Relaxed crystal structures

Nb12AlSn3 (Pmmm), relaxed in r2SCAN:
{"group": "Pmmm", "cell": {"a": 5.268, "b": 5.281, "c": 10.558}, "sites": [["Nb", "2i", 0.2623, 0, 0], ["Nb", "2j", 0.2471, 0, 0.5], ["Nb", "2r", 0, 0.5, 0.1198], ["Nb", "2r", 0, 0.5, 0.3737], ["Nb", "4v", 0.5, 0.2558, 0.2434], ["Al", "1f", 0.5, 0.5, 0], ["Sn", "1h", 0.5, 0.5, 0.5], ["Sn", "2q", 0, 0, 0.2496]]}

Nb12InAl3 (Pmmm), relaxed in r2SCAN:
{"group": "Pmmm", "cell": {"a": 5.204, "b": 5.244, "c": 10.403}, "sites": [["Nb", "2i", 0.2381, 0, 0], ["Nb", "2j", 0.2602, 0, 0.5], ["Nb", "2r", 0, 0.5, 0.1321], ["Nb", "2r", 0, 0.5, 0.3745], ["Nb", "4v", 0.5, 0.2448, 0.2576], ["In", "1f", 0.5, 0.5, 0], ["Al", "1h", 0.5, 0.5, 0.5], ["Al", "2q", 0, 0, 0.2498]]}

TiNb12Sn3 (Pmmm), relaxed in r2SCAN:
{"group": "Pmmm", "cell": {"a": 5.277, "b": 5.312, "c": 10.547}, "sites": [["Ti", "1a", 0, 0, 0], ["Nb", "2k", 0.2398, 0.5, 0], ["Nb", "2l", 0.2476, 0.5, 0.5], ["Nb", "2s", 0.5, 0, 0.1206], ["Nb", "2s", 0.5, 0, 0.3734], ["Nb", "4u", 0, 0.2436, 0.2455], ["Sn", "1c", 0, 0, 0.5], ["Sn", "2t", 0.5, 0.5, 0.2503]]}

Nb13Sn3 (Pmmm), no spin, relaxed in r2SCAN:
{"group": "Pmmm", "cell": {"a": 5.286, "b": 5.318, "c": 10.564}, "sites": [["Nb", "1a", 0, 0, 0], ["Nb", "2k", 0.242, 0.5, 0], ["Nb", "2l", 0.2458, 0.5, 0.5], ["Nb", "2s", 0.5, 0, 0.1203], ["Nb", "2s", 0.5, 0, 0.3732], ["Nb", "4u", 0, 0.2437, 0.2471], ["Sn", "1c", 0, 0, 0.5], ["Sn", "2t", 0.5, 0.5, 0.2506]]}

Nb12Ga3Ge (Pmmm), relaxed in r2SCAN:
{"group": "Pmmm", "cell": {"a": 5.159, "b": 5.164, "c": 10.306}, "sites": [["Nb", "2i", 0.2503, 0, 0], ["Nb", "2j", 0.2535, 0, 0.5], ["Nb", "2r", 0, 0.5, 0.1242], ["Nb", "2r", 0, 0.5, 0.3749], ["Nb", "4v", 0.5, 0.2505, 0.2513], ["Ga", "1f", 0.5, 0.5, 0], ["Ga", "2q", 0, 0, 0.2504], ["Ge", "1h", 0.5, 0.5, 0.5]]}

Nb12Ga3Sb (Pmmm), relaxed in r2SCAN:
{"group": "Pmmm", "cell": {"a": 5.203, "b": 5.206, "c": 10.361}, "sites": [["Nb", "2i", 0.2595, 0, 0], ["Nb", "2j", 0.2435, 0, 0.5], ["Nb", "2r", 0, 0.5, 0.1207], ["Nb", "2r", 0, 0.5, 0.3693], ["Nb", "4v", 0.5, 0.2456, 0.2435], ["Ga", "1f", 0.5, 0.5, 0], ["Ga", "2q", 0, 0, 0.2516], ["Sb", "1h", 0.5, 0.5, 0.5]]}
